Relaxed structures from a DFT study of rutile TiO2 with 2 Al for Ti and 1 O vacancy in 16 formula units; lowest arrangement found, (101) film at -2% biaxial strain

They can include metastable forms, forms that only their symmetry keeps from distorting, and reference structures, such as a clean host or a free molecule. Many lattices were held, and may come from another functional. Learned potentials proposed many of the starting structures, and made any amorphous part.

A crystal, started in the rutile structure (2 Al, 31 O and 14 Ti atoms), relaxed in PBEsol while clamped as a (101) film:
47
Lattice="4.6627 4.5288 5.9674 4.4888 4.5334 -5.8221 -4.5751 4.4477 -5.9678" pbc="T T T"
O 0.772 8.079 -10.309
O 1.417 10.403 -8.857
Ti 0.113 9.12 -8.811
Ti 2.498 11.474 -7.559
Al -2.334 6.677 -7.378
Ti 2.225 6.722 -7.359
O 0.927 8.187 -7.314
Ti -4.491 4.524 -5.99
O -3.188 5.795 -5.957
O 1.34 5.85 -5.878
O 3.162 7.589 -5.872
Al -2.301 6.669 -4.522
O 0.967 8.186 -4.51
O 0.856 3.538 -4.44
O -0.917 5.364 -4.442
Ti 2.26 6.717 -4.418
O 5.428 8.105 -4.367
O 3.642 9.905 -4.371
O 3.626 5.37 -4.34
Ti 2.566 11.491 -4.181
O -1.416 3.105 -3.004
Ti -0.025 4.461 -2.987
Ti 0.209 9.132 -3.024
O 1.377 5.848 -2.932
O 3.167 7.631 -2.929
Ti 4.553 8.988 -2.914
O 1.519 10.403 -2.907
O 5.977 10.365 -2.857
O 3.208 3.22 -2.739
O 0.899 3.579 -1.494
O -0.925 5.353 -1.476
Ti 2.279 6.746 -1.463
O 0.908 8.084 -1.521
O 3.756 5.463 -1.36
O 5.473 8.071 -1.401
O 3.709 9.897 -1.419
O 3.099 3.082 0.024
Ti 0.066 4.408 -0.037
O 1.446 5.829 0.018
O 3.162 7.671 0.013
Ti 4.548 9.033 0.033
Ti 4.351 4.311 0.052
O 7.7 7.635 0.091
O 3.84 5.497 1.454
Ti 2.327 6.742 1.479
O 3.283 3.225 2.801
O 3.769 5.379 4.446

A crystal, started in the rutile structure (2 Al, 31 O and 14 Ti atoms), relaxed in r2SCAN+rVV10 while clamped as a (101) film:
47
Lattice="4.6508 4.516 5.9859 4.4756 4.5206 -5.8379 -4.5658 4.4378 -5.9859" pbc="T T T"
O 0.764 8.054 -10.341
O 1.408 10.377 -8.899
Ti 0.108 9.097 -8.84
Ti 2.487 11.443 -7.581
Al -2.328 6.663 -7.399
Ti 2.217 6.704 -7.372
O 0.927 8.171 -7.337
Ti -4.481 4.515 -6.01
O -3.178 5.785 -5.977
Ti -0.121 4.497 -5.936
O 1.33 5.837 -5.897
O 3.158 7.562 -5.89
O 0.849 3.526 -4.456
O -0.921 5.357 -4.457
Al -2.296 6.656 -4.539
O 0.969 8.171 -4.526
O 3.611 5.353 -4.356
Ti 2.252 6.701 -4.423
O 5.417 8.081 -4.378
O 3.626 9.875 -4.386
Ti 2.555 11.459 -4.195
O -1.415 3.097 -3.014
Ti -0.027 4.448 -2.98
Ti 0.205 9.109 -3.034
O 1.37 5.831 -2.942
O 3.156 7.61 -2.938
Ti 4.539 8.963 -2.905
O 5.959 10.335 -2.866
O 1.513 10.376 -2.903
O 3.196 3.208 -2.746
O 0.9 3.568 -1.499
O -0.93 5.336 -1.483
Ti 2.271 6.728 -1.46
O 0.901 8.06 -1.527
O 3.75 5.453 -1.365
O 5.453 8.044 -1.404
O 3.695 9.875 -1.424
O 3.092 3.073 0.023
Ti 0.071 4.389 -0.021
O 1.443 5.81 0.016
O 3.145 7.657 0.013
Ti 4.343 4.301 0.051
O 7.681 7.616 0.09
O 3.834 5.487 1.454
Ti 2.32 6.725 1.49
O 3.272 3.215 2.806
O 3.756 5.363 4.457

A crystal, started in the rutile structure (2 Al, 31 O and 14 Ti atoms), relaxed in LDA while clamped as a (101) film:
47
Lattice="4.6238 4.4831 5.9293 4.4406 4.4875 -5.7819 -4.5418 4.4077 -5.9293" pbc="T T T"
O 0.744 7.992 -10.245
Ti 0.095 9.026 -8.759
O 1.394 10.301 -8.797
Ti 2.463 11.362 -7.513
Al -2.323 6.614 -7.328
Ti 2.194 6.66 -7.301
O 0.911 8.108 -7.268
Ti -4.469 4.476 -5.955
Ti -0.117 4.461 -5.876
O -3.169 5.737 -5.919
O 1.318 5.788 -5.839
O 3.126 7.512 -5.835
Al -2.287 6.607 -4.495
O 0.954 8.107 -4.487
O 0.84 3.5 -4.416
O -0.917 5.318 -4.412
Ti 2.232 6.656 -4.379
O 3.583 5.315 -4.309
O 5.37 8.019 -4.336
O 3.6 9.811 -4.344
Ti 2.535 11.382 -4.152
O -1.412 3.08 -2.988
Ti 0.196 9.038 -3.004
Ti -0.028 4.419 -2.949
O 1.357 5.788 -2.912
O 3.128 7.559 -2.912
Ti 4.508 8.901 -2.874
O 1.501 10.302 -2.89
O 5.916 10.257 -2.836
O 3.178 3.193 -2.713
O 0.886 3.54 -1.489
O -0.925 5.302 -1.465
O 0.889 8 -1.516
O 3.722 5.418 -1.353
Ti 2.257 6.679 -1.445
O 5.415 7.985 -1.393
O 3.668 9.803 -1.408
O 3.07 3.057 0.022
Ti 4.316 4.278 0.05
Ti 0.066 4.366 -0.018
O 1.431 5.765 0.017
O 3.124 7.601 0.011
O 7.627 7.565 0.088
O 3.81 5.453 1.443
Ti 2.308 6.677 1.478
O 3.257 3.2 2.772
O 3.736 5.327 4.412
